Relaxed structures: I41/amd YSi2(101) on P21/c ZrO2(110)

4 cells of YSi2(101) on 3 of ZrO2(110), with [1-3-1] along [1-1-1]; the film is strained by +1.2% and −4.0% in the plane and +2.0% along its normal. The learned potential PET-MAD placed the film on the substrate, for up to three pairs of terminations. DFT then relaxed up to 6 Å on each side of the interface, with the rest of the substrate held and the rest of the film rigid, and the same atoms of each slab alone.

The interface (120 O, 64 Si, 32 Y and 60 Zr atoms), relaxed in r2SCAN+rVV10:
276
Lattice="-6.1488 7.2795 0 -9.8057 -7.2795 0 0 0 46.08" pbc="T T F"
O -12.343 -3.106 6.719
O -7.025 -3.106 6.719
O -7.856 4.173 6.719
O -9.544 -3.01 6.774
O -4.226 -3.01 6.774
O -12.041 -0.114 6.849
O -6.723 -0.114 6.849
O -1.405 -0.114 6.849
O -5.057 4.269 6.774
Zr -8.371 -4.694 7.092
O -14.65 0.494 7.055
O -9.332 0.494 7.055
O -4.014 0.494 7.055
Zr -9.202 2.585 7.092
Zr -3.884 2.585 7.092
Zr -13.586 -1.353 7.219
Zr -8.268 -1.353 7.219
Zr -2.95 -1.353 7.219
O -10.048 -5.013 8.213
O -10.879 2.266 8.213
O -5.561 2.266 8.213
Zr -11.02 -3.194 8.346
Zr -5.702 -3.194 8.346
Zr -6.532 4.085 8.346
Zr -11.015 0.221 8.5
Zr -5.697 0.221 8.5
Zr -0.379 0.221 8.5
O -7.371 -4.572 8.743
O -8.201 2.708 8.743
O -2.883 2.708 8.743
O -9.749 -1.462 8.809
O -4.431 -1.462 8.809
O -5.261 5.817 8.809
O -12.429 -1.558 8.925
O -7.111 -1.558 8.925
O -7.942 5.721 8.925
O -12.216 0.65 10.273
O -6.898 0.65 10.273
O -1.58 0.65 10.273
O -11.027 -3.635 10.444
O -5.709 -3.635 10.444
O -14.869 0.74 10.354
O -9.55 0.74 10.354
O -4.232 0.74 10.354
O -6.539 3.644 10.444
Zr -13.681 -1.026 10.584
Zr -8.362 -1.026 10.584
Zr -3.044 -1.026 10.584
Zr -7.435 -4.879 10.788
Zr -8.265 2.401 10.788
Zr -2.947 2.401 10.788
O -8.368 -3.064 11.028
O -9.199 4.216 11.028
O -3.881 4.216 11.028
O -10.111 -1.313 11.757
O -4.793 -1.313 11.757
O -5.623 5.966 11.757
Zr -10.165 -6.768 12.065
Zr -10.995 0.512 12.065
Zr -5.677 0.512 12.065
Zr -10.11 -3.315 12.258
Zr -4.792 -3.315 12.258
Zr -5.623 3.964 12.258
O -12.77 -0.688 12.364
O -7.452 -0.688 12.364
O -2.134 -0.688 12.364
O -8.878 -5.094 12.473
O -11.537 -5.04 12.526
O -12.368 2.24 12.526
O -9.709 2.185 12.473
O -7.05 2.24 12.526
O -4.391 2.185 12.473
O -11.397 -2.86 13.919
O -6.078 -2.86 13.919
O -6.909 4.419 13.919
O -8.738 -2.806 13.972
O -9.568 4.474 13.972
O -4.25 4.474 13.972
O -10.995 0.068 14.081
O -5.676 0.068 14.081
O -0.358 0.068 14.081
Zr -7.506 -4.585 14.187
Zr -8.336 2.695 14.187
Zr -3.018 2.695 14.187
Zr -12.769 -1.132 14.38
Zr -7.451 -1.132 14.38
Zr -2.133 -1.132 14.38
O -13.654 0.693 14.688
O -8.335 0.693 14.688
O -3.017 0.693 14.688
O -9.28 -4.85 15.395
O -10.111 2.43 15.395
O -4.793 2.43 15.395
Zr -10.165 -3.025 15.704
Zr -4.847 -3.024 15.704
Zr -5.677 4.255 15.704
Zr -9.28 -6.851 15.896
Zr -10.11 0.428 15.896
Zr -4.792 0.428 15.896
O -11.939 -4.224 16.003
O -6.621 -4.224 16.003
O -7.452 3.055 16.003
O -14.196 -1.351 16.111
O -8.878 -1.351 16.111
O -3.56 -1.351 16.111
O -11.537 -1.296 16.164
O -6.219 -1.296 16.164
O -7.05 5.983 16.164
O -14.056 0.938 17.611
O -11.397 0.883 17.557
O -8.738 0.938 17.611
O -6.079 0.883 17.557
O -3.419 0.938 17.611
O -0.76 0.883 17.557
O -10.164 -3.469 17.719
O -4.846 -3.469 17.719
O -5.676 3.811 17.719
Zr -12.824 -0.842 17.825
Zr -7.506 -0.842 17.825
Zr -2.187 -0.842 17.825
Zr -11.939 -4.669 18.018
Zr -6.62 -4.669 18.018
Zr -7.451 2.611 18.018
O -12.823 -2.844 18.327
O -7.505 -2.844 18.327
O -8.335 4.436 18.327
O -14.546 -1.089 19.122
O -9.236 -1.096 19.108
O -3.917 -1.089 19.094
Zr -9.361 -6.572 19.343
Zr -10.162 0.716 19.323
Zr -4.86 0.717 19.352
Zr -9.279 -3.136 19.514
Zr -4.767 4.141 19.522
Zr -10.075 4.16 19.504
O -11.891 -0.53 19.613
O -6.584 -0.539 19.631
O -1.257 -0.544 19.635
O -8.053 -4.896 19.739
O -8.88 2.383 19.741
O -3.57 2.375 19.748
O -10.731 -4.82 19.802
O -11.543 2.456 19.772
O -6.229 2.461 19.797
O -5.23 -2.658 21.13
O -10.552 -2.667 21.163
O -6.046 4.622 21.174
O -13.204 -2.752 21.279
O -7.902 -2.771 21.296
O -8.716 4.553 21.251
O -9.513 -6.729 21.393
Zr -6.594 -4.397 21.416
O -10.331 0.53 21.362
O -4.991 0.474 21.402
Zr -7.427 2.897 21.54
Zr -11.941 -4.423 21.579
Zr -11.935 -0.929 21.663
Zr -6.599 -0.928 21.702
Zr -1.283 -0.925 21.722
O -12.975 0.916 21.839
O -7.601 0.883 21.857
O -2.338 0.853 21.886
Zr -4.014 -2.82 22.884
Zr -9.348 -2.741 22.903
Zr -4.844 4.549 22.922
Zr -14.563 0.533 23.098
Zr -9.27 0.497 23.067
O -9.019 2.66 23.096
O -11.708 3.081 23.148
O -13.367 -1.12 23.173
O -10.623 -1.114 23.223
O -8.059 -1.147 23.24
Zr -3.944 0.423 23.153
O -3.832 2.661 23.171
O -10.861 -4.156 23.276
O -5.285 -1.19 23.281
O -2.731 -1.223 23.253
O -6.508 3.311 23.345
O -6.107 6.208 23.304
O -8.263 -4.584 23.48
Y -7.885 2.846 25.105
Y -6.256 -4.585 25.161
Y -10.015 -4.67 25.351
Y -4.063 2.606 25.482
Si -6.061 0.524 25.569
Si -2.113 0.449 25.728
Si -10.139 0.66 25.755
Si -14.141 0.423 25.925
Si -13.978 -1.93 26.029
Si -4.073 -2.817 26.099
Si -10.01 -1.76 26.074
Si -6.099 -1.668 26.438
Si -8.17 5.519 26.518
Si -8.066 -2.859 26.836
Si -11.935 -2.906 26.86
Si -6.129 4.356 26.921
Si -10.128 2.367 27.346
Si -6.125 2.066 27.413
Si -7.994 -5.132 27.5
Si -2.126 2.058 27.5
Y -4.092 -0.188 28.11
Y -12.053 -0.081 28.061
Y -8.126 -0.064 28.075
Y -6.264 7.135 28.161
Y -6.038 -3.467 29.042
Y -9.994 -3.489 29.069
Y -4.141 3.738 29.082
Y -8.126 3.776 29.089
Si -10.141 1.552 29.579
Si -7.949 -5.798 29.713
Si -6.126 1.486 29.685
Si -2.137 1.461 29.729
Si -14.009 -0.768 30.304
Si -10.031 -0.707 30.307
Si -2.048 -0.758 30.387
Si -6.045 -0.735 30.35
Si -12.013 -1.885 30.68
Si -8.024 -1.885 30.68
Si -4.036 -1.885 30.68
Si -6.196 5.395 30.68
Si -11.962 -4.138 31.323
Si -7.973 -4.138 31.323
Si -10.134 3.141 31.323
Si -6.145 3.141 31.323
Y -9.912 -6.4 31.968
Y -12.072 0.88 31.968
Y -8.083 0.88 31.968
Y -4.094 0.88 31.968
Y -9.992 -2.514 32.93
Y -6.003 -2.514 32.93
Y -8.164 4.766 32.93
Y -4.175 4.766 32.93
Si -7.942 -4.776 33.572
Si -10.102 2.504 33.572
Si -6.113 2.504 33.572
Si -2.125 2.504 33.572
Si -14.039 0.251 34.219
Si -10.05 0.251 34.219
Si -6.061 0.251 34.219
Si -2.073 0.251 34.219
Si -12.036 -0.89 34.572
Si -8.047 -0.89 34.572
Si -4.058 -0.89 34.572
Si -6.219 6.39 34.572
Si -11.977 -3.118 35.177
Si -7.988 -3.118 35.177
Si -10.149 4.161 35.177
Si -6.16 4.161 35.177
Y -9.933 -5.4 35.813
Y -12.093 1.879 35.813
Y -8.104 1.879 35.813
Y -4.116 1.879 35.813
Y -13.996 -1.445 36.827
Y -10.007 -1.445 36.827
Y -6.018 -1.445 36.827
Y -2.03 -1.445 36.827
Si -11.953 -3.709 37.399
Si -7.965 -3.709 37.399
Si -10.125 3.57 37.399
Si -6.136 3.57 37.399
Si -14.063 1.307 38.129
Si -10.074 1.307 38.129
Si -6.085 1.307 38.129
Si -2.097 1.307 38.129
Si -9.9 -7.129 38.594
Si -12.06 0.151 38.594
Si -8.071 0.151 38.594
Si -4.083 0.151 38.594
Si -11.963 -2.13 39.182
Si -7.974 -2.13 39.182
Si -3.985 -2.13 39.182
Si -6.146 5.15 39.182
Y -9.951 -4.2 39.395
Y -5.962 -4.2 39.395
Y -8.122 3.08 39.395
Y -4.134 3.08 39.395

The strained slab of I41/amd YSi2(101) alone (64 Si and 32 Y atoms), relaxed in r2SCAN+rVV10:
96
Lattice="-6.1488 7.2795 0 -9.8057 -7.2795 0 0 0 28" pbc="T T F"
Y -10.032 -4.668 7.056
Y -12.192 2.612 7.055
Y -8.203 2.612 7.055
Y -4.215 2.612 7.056
Si -14.17 0.534 7.267
Si -10.182 0.534 7.267
Si -6.193 0.533 7.267
Si -2.204 0.533 7.268
Si -14.071 -1.748 7.815
Si -10.083 -1.748 7.817
Si -6.094 -1.748 7.817
Si -8.254 5.531 7.816
Si -12.068 -2.91 8.294
Si -8.079 -2.911 8.293
Si -4.09 -2.911 8.295
Si -6.25 4.369 8.295
Si -8.022 -5.164 9.057
Si -10.182 2.115 9.057
Si -6.194 2.114 9.057
Si -2.206 2.115 9.057
Y -12.133 -0.155 9.635
Y -8.145 -0.155 9.636
Y -4.156 -0.155 9.636
Y -6.316 7.124 9.635
Y -10.046 -3.501 10.606
Y -6.058 -3.501 10.606
Y -8.218 3.777 10.606
Y -4.229 3.778 10.606
Si -8.023 -5.792 11.269
Si -10.183 1.488 11.269
Si -6.194 1.488 11.269
Si -2.205 1.488 11.269
Si -14.084 -0.744 11.886
Si -10.096 -0.744 11.886
Si -6.107 -0.744 11.886
Si -2.118 -0.745 11.885
Si -12.085 -1.857 12.227
Si -8.096 -1.857 12.227
Si -4.107 -1.857 12.227
Si -6.268 5.423 12.227
Si -12.034 -4.11 12.871
Si -8.045 -4.111 12.871
Si -10.205 3.169 12.871
Si -6.216 3.169 12.871
Y -9.983 -6.372 13.515
Y -12.143 0.908 13.515
Y -8.155 0.908 13.515
Y -4.166 0.908 13.515
Y -10.063 -2.486 14.478
Y -6.075 -2.486 14.478
Y -8.235 4.794 14.478
Y -4.246 4.794 14.478
Si -8.013 -4.748 15.119
Si -10.174 2.532 15.119
Si -6.185 2.532 15.119
Si -2.196 2.532 15.119
Si -14.11 0.279 15.767
Si -10.122 0.279 15.767
Si -6.133 0.279 15.767
Si -2.144 0.279 15.767
Si -12.107 -0.862 16.119
Si -8.119 -0.862 16.119
Si -4.13 -0.862 16.119
Si -6.29 6.418 16.119
Si -12.049 -3.09 16.725
Si -8.06 -3.09 16.725
Si -10.22 4.189 16.725
Si -6.231 4.189 16.725
Y -10.004 -5.372 17.361
Y -12.165 1.907 17.361
Y -8.176 1.907 17.361
Y -4.187 1.907 17.361
Y -14.067 -1.417 18.375
Y -10.079 -1.417 18.375
Y -6.09 -1.417 18.375
Y -2.101 -1.417 18.375
Si -12.025 -3.681 18.947
Si -8.036 -3.681 18.947
Si -10.197 3.598 18.947
Si -6.208 3.598 18.947
Si -14.134 1.335 19.676
Si -10.146 1.335 19.676
Si -6.157 1.335 19.676
Si -2.168 1.335 19.676
Si -12.132 0.179 20.141
Si -8.143 0.179 20.141
Si -4.154 0.179 20.141
Si -0.166 0.179 20.141
Si -12.034 -2.102 20.73
Si -8.046 -2.102 20.73
Si -4.057 -2.102 20.73
Si -6.217 5.178 20.73
Y -10.022 -4.172 20.943
Y -6.034 -4.172 20.943
Y -8.194 3.107 20.943
Y -4.205 3.107 20.943

The interface (120 O, 64 Si, 32 Y and 60 Zr atoms), relaxed in r2SCAN+rVV10:
276
Lattice="-6.1488 7.2795 0 -9.8057 -7.2795 0 0 0 46.08" pbc="T T F"
O -12.343 -3.106 6.51
O -7.025 -3.106 6.51
O -7.856 4.173 6.51
O -9.544 -3.01 6.565
O -4.226 -3.01 6.565
O -12.041 -0.114 6.64
O -6.723 -0.114 6.64
O -1.405 -0.114 6.64
O -5.057 4.269 6.565
O -14.65 0.494 6.846
O -9.332 0.494 6.846
O -4.014 0.494 6.846
Zr -8.371 -4.694 6.883
Zr -9.202 2.585 6.883
Zr -3.884 2.585 6.883
Zr -13.586 -1.353 7.01
Zr -8.268 -1.353 7.01
Zr -2.95 -1.353 7.01
O -10.048 -5.013 8.005
O -10.879 2.266 8.005
O -5.561 2.266 8.005
Zr -11.02 -3.194 8.137
Zr -5.702 -3.194 8.137
Zr -6.532 4.085 8.137
Zr -11.015 0.221 8.291
Zr -5.697 0.221 8.291
Zr -0.379 0.221 8.291
O -7.371 -4.572 8.534
O -8.201 2.708 8.534
O -2.883 2.708 8.534
O -9.749 -1.462 8.601
O -4.431 -1.462 8.601
O -5.261 5.817 8.601
O -12.429 -1.558 8.716
O -7.111 -1.558 8.716
O -7.942 5.721 8.716
O -14.869 0.74 10.145
O -12.216 0.65 10.064
O -9.55 0.74 10.145
O -6.898 0.65 10.064
O -4.232 0.74 10.145
O -1.58 0.65 10.064
O -11.027 -3.635 10.235
O -5.709 -3.635 10.235
O -6.539 3.644 10.235
Zr -13.681 -1.026 10.376
Zr -8.362 -1.026 10.376
Zr -3.044 -1.026 10.376
Zr -7.435 -4.879 10.579
Zr -8.265 2.401 10.579
Zr -2.947 2.401 10.579
O -8.368 -3.064 10.819
O -9.199 4.216 10.819
O -3.881 4.216 10.819
O -10.111 -1.313 11.548
O -4.793 -1.313 11.548
O -5.623 5.966 11.548
Zr -10.165 -6.768 11.857
Zr -10.995 0.512 11.857
Zr -5.677 0.512 11.857
Zr -10.11 -3.315 12.049
Zr -4.792 -3.315 12.049
Zr -5.623 3.964 12.049
O -12.77 -0.688 12.156
O -7.452 -0.688 12.156
O -2.134 -0.688 12.156
O -8.878 -5.094 12.264
O -11.537 -5.04 12.317
O -12.368 2.24 12.317
O -9.709 2.185 12.264
O -7.05 2.24 12.317
O -4.391 2.185 12.264
O -11.397 -2.86 13.71
O -6.078 -2.86 13.71
O -6.909 4.419 13.71
O -8.738 -2.806 13.763
O -9.568 4.474 13.763
O -4.25 4.474 13.763
O -10.995 0.068 13.872
O -5.676 0.068 13.872
O -0.358 0.068 13.872
Zr -7.506 -4.585 13.978
Zr -8.336 2.695 13.978
Zr -3.018 2.695 13.978
Zr -12.769 -1.132 14.171
Zr -7.451 -1.132 14.171
Zr -2.133 -1.132 14.171
O -13.654 0.693 14.48
O -8.335 0.693 14.48
O -3.017 0.693 14.48
O -9.28 -4.85 15.186
O -10.111 2.43 15.186
O -4.793 2.43 15.186
Zr -10.165 -3.025 15.495
Zr -4.847 -3.024 15.495
Zr -5.677 4.255 15.495
Zr -9.28 -6.851 15.688
Zr -10.11 0.428 15.688
Zr -4.792 0.428 15.688
O -11.939 -4.224 15.794
O -6.621 -4.224 15.794
O -7.452 3.055 15.794
O -14.196 -1.351 15.902
O -8.878 -1.351 15.902
O -3.56 -1.351 15.902
O -11.537 -1.296 15.955
O -6.219 -1.296 15.955
O -7.05 5.983 15.955
O -11.397 0.883 17.349
O -6.079 0.883 17.349
O -0.76 0.883 17.349
O -14.056 0.938 17.402
O -8.738 0.938 17.402
O -3.419 0.938 17.402
O -10.164 -3.469 17.51
O -4.846 -3.469 17.51
O -5.676 3.811 17.51
Zr -12.824 -0.842 17.616
Zr -7.506 -0.842 17.616
Zr -2.187 -0.842 17.616
Zr -11.939 -4.669 17.809
Zr -6.62 -4.669 17.809
Zr -7.451 2.611 17.809
O -12.823 -2.844 18.118
O -7.505 -2.844 18.118
O -8.335 4.436 18.118
O -14.611 -1.107 18.783
O -9.313 -1.115 18.782
O -3.994 -1.114 18.798
Zr -9.336 -6.571 19.134
Zr -10.171 0.717 19.121
Zr -4.881 0.692 19.147
Zr -9.278 -3.101 19.31
Zr -10.12 4.168 19.313
Zr -4.783 4.156 19.281
O -1.332 -0.436 19.449
O -8.046 -4.879 19.537
O -6.677 -0.458 19.505
O -11.972 -0.441 19.457
O -8.883 2.385 19.509
O -3.554 2.359 19.53
O -10.71 -4.821 19.599
O -11.544 2.441 19.602
O -6.225 2.422 19.604
O -6.082 4.683 20.816
O -13.204 -2.62 20.973
O -10.575 -2.638 20.968
O -5.278 -2.635 20.959
O -8.769 4.705 20.978
O -7.907 -2.564 21.061
O -10.12 0.208 21.133
O -15.449 0.29 21.14
Zr -12.015 -4.39 21.225
Zr -6.701 -4.377 21.249
O -4.848 0.22 21.18
Zr -7.536 2.903 21.253
Zr -11.913 -0.933 21.484
Zr -7.413 6.322 21.466
Zr -6.601 -0.936 21.605
O -2.157 0.9 21.842
O -12.78 0.925 21.88
O -7.467 0.925 21.959
O -9.437 2.572 22.244
O -4.067 2.576 22.336
O -8.518 -4.687 22.396
Zr -4.878 4.463 22.588
Zr -9.352 -2.831 22.7
Zr -3.987 -2.816 22.657
Zr -9.31 0.6 22.937
Zr -3.887 0.581 22.919
O -6.872 3.734 22.937
Zr -14.552 0.582 22.968
O -11.177 -3.923 23.068
O -5.906 -3.849 23.08
O -13.365 -1.226 23.084
O -6.123 6.225 23.132
O -2.671 -1.22 23.197
O -8.155 -1.169 23.296
O -5.218 -1.072 23.333
O -10.732 -1.003 23.294
Si -10.726 -4.12 24.79
Si -6.476 -3.925 24.758
Y -7.222 5.115 24.792
Si -9.141 3.038 24.992
Y -12.326 -1.727 25.069
Si -4.712 3.305 25.112
Y -8.571 -1.801 25.671
Y -4.742 -1.665 25.661
Si -14.826 -0.589 25.899
Y -8.563 -5.182 26.465
Y -6.775 1.855 26.622
Y -2.774 1.889 26.629
Y -10.902 1.75 26.703
Si -8.858 3.956 27.128
Si -4.868 4.487 27.134
Si -10.642 -3.275 27.163
Si -6.584 -3.294 27.2
Si -2.553 -1 27.55
Si -10.912 -1 27.677
Si -6.657 -1.003 27.739
Si -13.25 -0.186 27.801
Si -0.321 -0.108 27.8
Si -8.768 -0.002 28.037
Si -4.609 0.078 28.108
Si -4.801 2.421 28.643
Si -10.594 -5.097 28.717
Si -8.793 2.255 28.735
Si -12.802 2.174 28.752
Y -12.658 -2.682 29.407
Y -8.657 -2.702 29.421
Y -4.653 -2.683 29.397
Y -6.858 4.606 29.373
Y -14.751 0.679 30.349
Y -10.729 0.66 30.34
Y -6.751 0.669 30.307
Y -2.808 0.724 30.375
Si -10.653 -4.321 30.951
Si -6.665 -4.321 30.951
Si -8.825 2.959 30.951
Si -4.836 2.959 30.951
Si -10.705 -2.068 31.598
Si -6.717 -2.068 31.598
Si -8.877 5.212 31.598
Si -4.888 5.212 31.598
Si -12.708 -0.927 31.951
Si -8.72 -0.927 31.951
Si -4.731 -0.927 31.951
Si -6.891 6.352 31.951
Si -10.599 -5.953 32.594
Si -12.759 1.327 32.594
Si -8.771 1.327 32.594
Si -4.782 1.327 32.594
Y -12.65 -3.692 33.239
Y -8.661 -3.692 33.239
Y -10.821 3.588 33.239
Y -6.832 3.588 33.239
Y -14.729 -0.298 34.201
Y -10.741 -0.298 34.201
Y -6.752 -0.298 34.201
Y -2.763 -0.298 34.201
Si -10.631 -5.354 34.846
Si -12.791 1.925 34.846
Si -8.802 1.925 34.846
Si -4.813 1.925 34.846
Si -10.686 -3.117 35.499
Si -6.697 -3.117 35.499
Si -8.857 4.162 35.499
Si -4.869 4.162 35.499
Si -12.69 -1.957 35.808
Si -8.701 -1.957 35.808
Si -4.713 -1.957 35.808
Si -6.873 5.323 35.808
Si -12.752 0.271 36.506
Si -8.764 0.271 36.506
Si -4.775 0.271 36.506
Si -0.787 0.271 36.506
Y -8.638 -4.845 37.072
Y -10.798 2.435 37.072
Y -6.809 2.435 37.072
Y -2.821 2.435 37.072
Y -14.711 -1.442 38.095
Y -10.723 -1.442 38.095
Y -6.734 -1.442 38.095
Y -2.745 -1.442 38.095
Si -12.753 0.695 38.8
Si -8.764 0.695 38.8
Si -4.775 0.695 38.8
Si -0.787 0.695 38.8
Si -10.653 -4.3 39.316
Si -6.665 -4.3 39.316
Si -8.825 2.979 39.316
Si -4.836 2.979 39.316
Si -12.652 -3.121 39.681
Si -8.664 -3.121 39.681
Si -4.675 -3.121 39.681
Si -6.835 4.159 39.681

The strained slab of I41/amd YSi2(101) alone (64 Si and 32 Y atoms), relaxed in r2SCAN+rVV10:
96
Lattice="-6.1488 7.2795 0 -9.8057 -7.2795 0 0 0 28" pbc="T T F"
Si -10.633 -4.19 6.617
Si -6.644 -4.19 6.617
Si -8.805 3.09 6.617
Si -4.816 3.089 6.617
Y -12.644 -2.124 7.331
Y -8.655 -2.124 7.331
Y -4.667 -2.124 7.331
Y -6.827 5.156 7.331
Y -8.609 -5.67 8.277
Y -10.769 1.61 8.277
Y -6.781 1.609 8.277
Y -2.792 1.609 8.277
Si -10.631 -3.563 8.842
Si -6.643 -3.563 8.843
Si -8.803 3.717 8.842
Si -4.814 3.717 8.842
Si -14.684 -1.291 9.364
Si -10.696 -1.291 9.364
Si -6.707 -1.29 9.364
Si -2.718 -1.291 9.364
Si -12.698 -0.154 9.715
Si -8.709 -0.154 9.715
Si -4.72 -0.154 9.715
Si -0.731 -0.154 9.715
Si -10.605 -5.215 10.461
Si -12.765 2.064 10.461
Si -8.777 2.064 10.461
Si -4.788 2.064 10.461
Y -12.65 -2.888 11.078
Y -8.661 -2.888 11.078
Y -4.673 -2.888 11.078
Y -6.833 4.392 11.078
Y -14.729 0.413 11.974
Y -10.741 0.413 11.974
Y -6.752 0.413 11.974
Y -2.763 0.413 11.974
Si -10.647 -4.53 12.666
Si -6.658 -4.53 12.666
Si -8.818 2.75 12.666
Si -4.83 2.75 12.666
Si -10.699 -2.277 13.313
Si -6.71 -2.277 13.313
Si -8.87 5.002 13.313
Si -4.882 5.002 13.313
Si -12.701 -1.136 13.665
Si -8.713 -1.136 13.665
Si -4.724 -1.136 13.665
Si -6.885 6.143 13.665
Si -10.592 -6.162 14.309
Si -12.753 1.117 14.309
Si -8.764 1.117 14.309
Si -4.775 1.117 14.309
Y -12.643 -3.901 14.954
Y -8.654 -3.901 14.954
Y -10.815 3.378 14.954
Y -6.826 3.378 14.954
Y -14.723 -0.507 15.916
Y -10.734 -0.507 15.916
Y -6.745 -0.507 15.916
Y -2.757 -0.507 15.916
Si -10.624 -5.563 16.561
Si -12.784 1.716 16.561
Si -8.796 1.716 16.561
Si -4.807 1.716 16.561
Si -10.679 -3.326 17.214
Si -6.69 -3.326 17.214
Si -8.851 3.953 17.214
Si -4.862 3.953 17.214
Si -12.683 -2.166 17.523
Si -8.695 -2.166 17.523
Si -4.706 -2.166 17.523
Si -6.866 5.113 17.523
Si -12.746 0.062 18.22
Si -8.757 0.062 18.22
Si -4.768 0.062 18.22
Si -0.78 0.062 18.22
Y -8.631 -5.054 18.786
Y -10.791 2.226 18.786
Y -6.803 2.226 18.786
Y -2.814 2.226 18.786
Y -10.716 -1.651 19.81
Y -6.727 -1.651 19.81
Y -2.739 -1.651 19.81
Y -4.899 5.629 19.81
Si -12.746 0.486 20.515
Si -8.757 0.486 20.515
Si -4.769 0.486 20.515
Si -0.78 0.486 20.515
Si -10.646 -4.51 21.031
Si -6.658 -4.51 21.031
Si -8.818 2.77 21.031
Si -4.829 2.77 21.031
Si -12.646 -3.33 21.395
Si -8.657 -3.33 21.395
Si -4.668 -3.33 21.395
Si -6.828 3.95 21.395
